Relaxed structures: In0.375Al0.625P0.9375Sb0.0625/ZnS0.25Te0.75 on In0.3125Ga0.6875As(110)

Each layer is strained to the substrate's lattice, and an alloy is one quasirandom cell.

Bulk ZnS0.25Te0.75, strained in its (110) plane (4 S, 12 Te and 16 Zn atoms), relaxed in r2SCAN+rVV10:
32
Lattice="8.184 0 0 0 11.574 0 0 0 8.4888" pbc="T T T"
S 2.019 4.283 1.101
Te 6.159 4.28 1.088
Zn 0.169 5.706 1.063
Zn 3.917 5.671 1.079
S 2.002 10.144 1.092
Te 6.162 10.176 1.087
Zn 3.91 11.457 1.071
Zn 0.164 0.025 1.218
Zn 1.916 2.902 3.033
Te 0.078 7.264 3.148
S 0.105 1.387 3.154
Te 4.041 1.402 3.159
Zn 6.328 2.691 3.17
Te 3.995 7.256 3.151
Zn 6.124 8.662 3.162
Zn 2.038 8.97 3.189
Zn 0.18 0.051 5.136
Te 2.022 4.255 5.292
Te 6.164 4.273 5.269
Zn 4.065 5.814 5.292
Zn 0.027 5.858 5.304
S 2.005 10.15 5.275
Te 6.16 10.17 5.276
Zn 3.897 11.498 5.291
Te 0.079 1.356 7.443
Te 4.011 1.384 7.448
Zn 6.153 2.823 7.428
Zn 6.162 8.716 7.445
Zn 2.027 8.991 7.428
Te 0.086 7.265 7.462
Te 4.02 7.268 7.459
Zn 2.025 3.036 7.609

A superlattice of the two layers (20 Al, 12 In, 30 P, 8 S, 2 Sb, 24 Te and 32 Zn atoms), relaxed in r2SCAN:
128
Lattice="8.184 0 0 0 11.574 0 0 0 32.749" pbc="T T T"
In 0.008 5.547 1.014
P 2.099 10.038 1.048
P 6.108 10.148 0.954
P 2.179 4.235 1.065
P 5.991 4.261 1.084
In 4.077 0.027 1.175
Al 4.059 5.673 1.166
In 0.033 11.504 1.161
P 0.005 1.684 3.011
Al 2.225 8.74 3.038
In 5.963 8.716 3.003
Al 2.071 2.938 3.062
Al 6.109 2.949 3.081
P 3.981 7.116 3.068
Sb 0.085 7.263 3.128
P 4.084 1.592 3.176
In 0.041 0.05 4.991
Al 4.073 0.08 5.035
P 2.062 4.323 5.032
P 6.117 4.371 5.042
Al 4.054 5.724 5.031
P 2.195 10.123 5.018
P 6.017 10.295 4.992
Al 0.027 5.625 5.132
P 4.078 1.569 6.87
Al 6.092 2.91 6.948
P 0.113 7.218 6.875
Al 2.094 8.615 6.935
In 6.119 8.605 6.905
P 0.012 1.663 6.973
Al 2.087 2.904 6.951
P 3.999 7.118 6.973
In 4.069 0.075 8.922
P 2.178 4.213 8.938
P 6.004 4.259 8.922
In 0.022 5.612 8.852
Al 4.057 5.71 8.923
P 2.088 10.006 8.913
P 6.132 10.186 8.885
In 0.052 0.041 8.952
P 0.011 1.663 10.931
Al 2.079 2.911 10.948
Al 6.112 2.938 10.931
P 3.99 7.102 10.883
Al 2.222 8.723 10.927
In 5.963 8.734 10.923
P 4.09 1.554 11.021
Sb 0.075 7.24 11.046
In 0.052 0.031 12.906
Al 4.066 0.09 12.917
P 2.072 4.311 12.905
P 6.115 4.349 12.896
Al 4.043 5.732 12.861
P 2.198 10.129 12.885
P 6.017 10.291 12.919
Al 0.041 5.603 13.053
Al 6.123 2.769 14.707
In 6.15 8.47 14.716
P 4.045 1.526 14.796
Al 2.067 2.891 14.812
P 0.172 7.175 14.826
P 3.954 7.152 14.768
Al 2.075 8.65 14.785
P 0.053 1.598 14.921
Zn 3.915 0.014 16.568
Zn 3.908 5.74 16.636
Zn 0.194 5.771 16.678
S 2.027 10.109 16.701
Zn 0.172 0.152 16.758
S 2.035 4.227 16.751
Te 6.161 4.301 16.843
Te 6.166 10.241 16.868
Zn 1.916 2.866 18.735
Te 4.03 1.354 18.819
Te 3.996 7.242 18.805
Te 0.081 7.253 18.839
S 0.111 1.348 18.851
Zn 6.326 2.64 18.9
Zn 6.123 8.661 18.908
Zn 2.044 8.966 18.862
Zn 0.185 0.035 20.837
Te 2.022 4.252 20.969
Te 6.159 4.258 20.975
Zn 0.021 5.849 20.998
Zn 4.065 5.812 20.96
S 2.009 10.136 20.96
Te 6.16 10.161 21.015
Zn 3.898 11.488 20.971
Te 0.076 1.356 23.139
Te 4.007 1.378 23.131
Zn 6.147 2.821 23.15
Zn 2.027 8.978 23.121
Te 0.079 7.258 23.153
Te 4.016 7.252 23.152
Zn 6.154 8.708 23.178
Zn 2.026 3.034 23.292
Zn 0.156 5.694 25.233
S 2.014 4.279 25.278
Te 6.146 4.271 25.307
Zn 3.907 5.681 25.282
S 2 10.141 25.276
Te 6.149 10.172 25.3
Zn 3.902 11.467 25.25
Zn 0.154 0.019 25.397
Zn 1.905 2.914 27.226
S 0.099 1.381 27.335
Te 4.024 1.401 27.345
Te 0.076 7.264 27.304
Zn 6.318 2.682 27.402
Te 3.982 7.247 27.376
Zn 6.115 8.648 27.373
Zn 2.031 8.976 27.385
Zn 0.153 0.04 29.313
Zn 8.183 5.858 29.446
Zn 3.898 11.443 29.436
Te 2 4.258 29.49
Te 6.165 4.255 29.518
Zn 4.072 5.77 29.505
S 1.988 10.13 29.489
Te 6.154 10.139 29.492
Te 4.067 1.43 31.531
Te 0.018 1.462 31.552
Te 0.015 7.317 31.57
Te 4.072 7.213 31.711
Zn 2.061 8.952 31.688
Zn 2.07 3.033 31.834
Zn 6.117 8.861 31.793
Zn 6.106 3.023 31.856
